Relaxed structures: Fm-3m VH2(111) on P63/mmc Mg(0001)

13 cells of VH2(111) on 12 of Mg(0001), with [13-4] along [1-100]; the film is strained by +2.1% and +2.1% in the plane and −1.2% along its normal. The learned potential PET-MAD placed the film on the substrate, for up to three pairs of terminations. DFT then relaxed up to 6 Å on each side of the interface, with the rest of the substrate held and the rest of the film rigid, and the same atoms of each slab alone.

The interface (104 H, 60 Mg and 52 V atoms), relaxed in r2SCAN+rVV10:
216
Lattice="0 10.8834 0 -9.4253 -5.4417 0 0 0 34.56" pbc="T T F"
Mg -7.854 -4.534 6.946
Mg -6.283 -1.814 6.946
Mg -3.142 -1.814 6.946
Mg -7.854 0.907 6.946
Mg -4.713 0.907 6.946
Mg -1.571 0.907 6.946
Mg -6.283 3.628 6.946
Mg -3.142 3.628 6.946
Mg 0 3.628 6.946
Mg -4.713 6.349 6.946
Mg -1.571 6.349 6.946
Mg 0 9.07 6.946
Mg -9.424 -3.629 9.562
Mg -7.853 -0.908 9.562
Mg -4.711 -0.908 9.562
Mg -9.424 1.813 9.562
Mg -6.282 1.813 9.562
Mg -3.14 1.813 9.562
Mg -7.853 4.534 9.562
Mg -4.711 4.534 9.562
Mg -1.57 4.534 9.562
Mg -6.282 7.255 9.562
Mg -3.14 7.255 9.562
Mg -1.57 9.975 9.562
Mg -7.854 -4.535 12.159
Mg -6.284 -1.814 12.159
Mg -3.142 -1.814 12.159
Mg -7.854 0.907 12.159
Mg -4.713 0.907 12.159
Mg -1.571 0.907 12.159
Mg -6.284 3.628 12.159
Mg -3.142 3.628 12.159
Mg 0 3.628 12.159
Mg -4.713 6.349 12.159
Mg -1.571 6.349 12.159
Mg 0 9.069 12.159
Mg -6.289 -3.632 14.737
Mg -7.83 -0.935 14.698
Mg -1.612 -0.896 14.729
Mg -4.709 -0.838 14.719
Mg -3.124 1.841 14.726
Mg -0.001 1.781 14.731
Mg -6.28 1.859 14.698
Mg -7.923 4.514 14.721
Mg -1.531 4.497 14.716
Mg -4.716 4.551 14.735
Mg -0.046 7.24 14.698
Mg -3.16 7.26 14.732
Mg -7.841 0.898 17.149
Mg -9.202 -1.95 17.343
Mg -3.16 -1.805 17.322
Mg -6.087 -1.712 17.287
Mg -4.698 1.153 17.337
Mg -3.107 3.635 17.33
Mg -6.477 3.741 17.294
Mg -1.567 6.13 17.284
Mg -7.868 6.314 17.335
Mg -4.718 6.35 17.311
Mg -0.223 8.937 17.338
Mg -1.569 0.902 17.367
H -3.301 0.432 19.107
H -1.142 2.632 19.109
H -0.313 10.548 19.107
H -7.636 -3.724 19.202
H -5.557 -1.669 19.229
H -8.424 -0.722 19.164
H -6.181 1.242 19.161
H -9.002 2.21 19.158
H -3.973 3.419 19.199
H -6.788 4.191 19.234
H -1.825 5.64 19.227
H -2.563 8.47 19.196
H -4.72 6.346 19.263
V -9.342 -4.072 19.793
V -7.26 -2.032 19.847
V -2.02 -0.763 19.792
V -5 -0.037 19.838
V -2.818 2.121 19.794
V -8.484 3.866 19.843
V -0.697 4.338 19.84
V -3.486 5.128 19.827
V -6.393 5.885 19.826
V -1.289 7.298 19.841
V -4.281 8.025 19.819
V -7.871 0.912 19.912
V -5.622 2.896 19.855
H -5.987 -3.288 20.37
H -8.938 -2.408 20.387
H -3.729 -1.205 20.375
H -6.702 -0.382 20.395
H -1.584 0.907 20.373
H -4.459 1.635 20.387
H -7.336 2.565 20.396
H -2.341 3.817 20.378
H -5.171 4.625 20.372
H -8.107 5.549 20.377
H -0.147 5.984 20.394
H -3.009 6.819 20.369
H -0.78 8.936 20.385
H -9.317 -4.112 21.604
H -7.145 -2.026 21.636
H -2.062 -0.763 21.603
H -4.968 0.06 21.633
H -2.791 2.162 21.605
H -5.686 3.001 21.642
H -8.58 3.845 21.636
H -0.623 4.264 21.633
H -3.517 5.098 21.622
H -6.411 5.933 21.622
H -1.341 7.196 21.635
H -4.242 8.022 21.618
H -7.866 0.909 21.683
V -5.929 -3.279 22.182
V -8.837 -2.438 22.182
V -3.751 -1.191 22.181
V -6.659 -0.354 22.201
V -1.582 0.908 22.175
V -4.481 1.739 22.182
V -7.379 2.585 22.202
V -2.315 3.836 22.182
V -5.205 4.679 22.183
V -8.104 5.522 22.182
V -0.137 5.934 22.2
V -3.034 6.769 22.18
V -0.851 8.867 22.181
H -7.624 -3.693 22.747
H -3.271 0.485 22.744
H -1.104 2.581 22.745
H -4.002 3.417 22.747
H -1.832 5.511 22.75
H -4.723 6.351 22.749
H -2.545 8.442 22.746
H -0.372 10.541 22.745
H -5.444 -1.609 22.75
H -8.354 -0.769 22.755
H -6.171 1.323 22.754
H -9.075 2.168 22.754
H -6.897 4.264 22.751
H -5.932 -3.274 23.997
H -8.832 -2.437 23.997
H -3.757 -1.182 23.997
H -6.657 -0.344 23.997
H -1.582 0.911 23.997
H -4.482 1.749 23.997
H -7.382 2.586 23.997
H -2.307 3.842 23.997
H -5.207 4.679 23.997
H -8.107 5.516 23.997
H -0.132 5.935 23.997
H -3.032 6.772 23.997
H -0.857 8.865 23.997
V -7.624 -3.692 24.558
V -5.449 -1.599 24.558
V -8.349 -0.762 24.558
V -3.274 0.494 24.558
V -6.174 1.331 24.558
V -9.074 2.168 24.558
V -1.099 2.587 24.558
V -3.999 3.424 24.558
V -6.899 4.261 24.558
V -1.824 5.517 24.558
V -4.724 6.354 24.558
V -2.549 8.447 24.558
V -0.374 10.54 24.558
H -9.315 -4.111 25.135
H -7.14 -2.018 25.135
H -2.064 -0.762 25.135
H -4.964 0.075 25.135
H -7.865 0.912 25.135
H -2.789 2.168 25.135
H -5.689 3.005 25.135
H -8.59 3.842 25.135
H -0.614 4.261 25.135
H -3.514 5.098 25.135
H -6.415 5.935 25.135
H -1.339 7.191 25.135
H -4.239 8.028 25.135
H -7.62 -3.702 26.388
H -5.444 -1.609 26.388
H -8.345 -0.771 26.388
H -3.269 0.484 26.388
H -6.17 1.321 26.388
H -9.07 2.159 26.388
H -1.094 2.577 26.388
H -3.994 3.414 26.388
H -6.894 4.252 26.388
H -1.819 5.507 26.388
H -4.719 6.345 26.388
H -2.544 8.438 26.388
H -0.369 10.53 26.388
V -9.309 -4.121 26.875
V -7.134 -2.028 26.875
V -2.059 -0.773 26.875
V -4.959 0.065 26.875
V -7.859 0.902 26.875
V -2.784 2.158 26.875
V -5.684 2.995 26.875
V -8.585 3.832 26.875
V -0.609 4.251 26.875
V -3.509 5.088 26.875
V -6.409 5.925 26.875
V -1.334 7.181 26.875
V -4.234 8.018 26.875
H -5.927 -3.284 27.613
H -8.827 -2.446 27.613
H -3.752 -1.191 27.613
H -6.652 -0.354 27.613
H -1.577 0.902 27.613
H -4.477 1.74 27.613
H -7.377 2.577 27.613
H -2.302 3.832 27.613
H -5.202 4.67 27.613
H -8.102 5.507 27.613
H -0.127 5.925 27.613
H -3.027 6.763 27.613
H -0.852 8.855 27.613

The strained slab of Fm-3m VH2(111) alone (104 H and 52 V atoms), relaxed in r2SCAN+rVV10:
156
Lattice="0 10.8834 0 -9.4253 -5.4417 0 0 0 21.6" pbc="T T F"
H -7.621 -3.707 6.533
H -5.446 -1.614 6.534
H -8.346 -0.777 6.534
H -3.271 0.479 6.534
H -6.171 1.316 6.534
H -9.071 2.154 6.534
H -1.096 2.572 6.534
H -3.996 3.41 6.534
H -6.896 4.247 6.534
H -1.821 5.503 6.534
H -4.721 6.34 6.534
H -2.546 8.433 6.534
H -0.371 10.526 6.534
V -9.313 -4.125 7.32
V -7.138 -2.032 7.32
V -2.063 -0.776 7.32
V -4.963 0.061 7.32
V -7.863 0.898 7.32
V -2.788 2.154 7.32
V -5.688 2.991 7.32
V -8.588 3.828 7.32
V -0.613 4.247 7.32
V -3.513 5.084 7.32
V -6.413 5.921 7.32
V -1.338 7.177 7.32
V -4.238 8.014 7.32
H -5.929 -3.287 7.793
H -8.829 -2.45 7.793
H -3.754 -1.194 7.793
H -6.654 -0.357 7.793
H -1.579 0.899 7.793
H -4.479 1.736 7.793
H -7.379 2.573 7.793
H -2.304 3.829 7.793
H -5.204 4.666 7.793
H -8.104 5.503 7.793
H -0.129 5.922 7.793
H -3.029 6.759 7.793
H -0.854 8.852 7.793
H -9.314 -4.114 9.057
H -7.139 -2.021 9.057
H -2.063 -0.765 9.057
H -4.964 0.072 9.057
H -7.864 0.909 9.057
H -2.788 2.165 9.057
H -5.689 3.002 9.057
H -8.589 3.839 9.057
H -0.613 4.258 9.057
H -3.514 5.095 9.057
H -6.414 5.932 9.057
H -1.339 7.188 9.057
H -4.239 8.025 9.057
V -5.93 -3.277 9.61
V -8.83 -2.439 9.61
V -3.755 -1.184 9.61
V -6.655 -0.347 9.61
V -1.579 0.909 9.61
V -4.479 1.746 9.61
V -7.38 2.584 9.61
V -2.304 3.839 9.61
V -5.205 4.676 9.61
V -8.105 5.514 9.61
V -0.129 5.932 9.61
V -3.029 6.769 9.61
V -0.854 8.862 9.61
H -7.622 -3.696 10.174
H -5.447 -1.603 10.174
H -8.347 -0.765 10.174
H -3.272 0.49 10.174
H -6.172 1.328 10.174
H -9.072 2.165 10.174
H -1.097 2.583 10.174
H -3.997 3.42 10.174
H -6.897 4.258 10.174
H -1.822 5.513 10.174
H -4.722 6.351 10.174
H -2.547 8.444 10.174
H -0.372 10.536 10.174
H -5.934 -3.274 11.421
H -8.834 -2.437 11.421
H -3.759 -1.181 11.421
H -6.659 -0.344 11.421
H -1.584 0.912 11.421
H -4.484 1.749 11.421
H -7.384 2.586 11.421
H -2.309 3.842 11.421
H -5.209 4.679 11.421
H -8.109 5.516 11.421
H -0.134 5.935 11.421
H -3.034 6.772 11.421
H -0.859 8.865 11.421
V -7.626 -3.691 11.982
V -5.451 -1.598 11.982
V -8.351 -0.761 11.982
V -3.276 0.494 11.982
V -6.176 1.332 11.982
V -9.076 2.169 11.982
V -1.101 2.587 11.982
V -4.001 3.425 11.982
V -6.901 4.262 11.982
V -1.826 5.518 11.982
V -4.726 6.355 11.982
V -2.551 8.448 11.982
V -0.376 10.541 11.982
H -9.317 -4.11 12.559
H -7.142 -2.017 12.559
H -2.067 -0.762 12.559
H -4.967 0.076 12.559
H -7.867 0.913 12.559
H -2.792 2.169 12.559
H -5.692 3.006 12.559
H -8.592 3.843 12.559
H -0.617 4.261 12.559
H -3.517 5.099 12.559
H -6.417 5.936 12.559
H -1.342 7.192 12.559
H -4.242 8.029 12.559
H -7.622 -3.701 13.813
H -5.447 -1.608 13.813
H -8.347 -0.771 13.813
H -3.272 0.485 13.813
H -6.172 1.322 13.813
H -9.072 2.159 13.813
H -1.097 2.578 13.813
H -3.997 3.415 13.813
H -6.897 4.252 13.813
H -1.822 5.508 13.813
H -4.722 6.345 13.813
H -2.547 8.438 13.813
H -0.372 10.531 13.813
V -9.312 -4.121 14.299
V -7.137 -2.028 14.299
V -2.062 -0.772 14.299
V -4.962 0.065 14.299
V -7.862 0.902 14.299
V -2.787 2.158 14.299
V -5.687 2.995 14.299
V -8.587 3.833 14.299
V -0.612 4.251 14.299
V -3.512 5.088 14.299
V -6.412 5.925 14.299
V -1.337 7.181 14.299
V -4.237 8.018 14.299
H -5.929 -3.283 15.038
H -8.829 -2.446 15.038
H -3.754 -1.19 15.038
H -6.654 -0.353 15.038
H -1.579 0.903 15.038
H -4.479 1.74 15.038
H -7.38 2.577 15.038
H -2.304 3.833 15.038
H -5.204 4.67 15.038
H -8.104 5.507 15.038
H -0.129 5.926 15.038
H -3.029 6.763 15.038
H -0.854 8.856 15.038
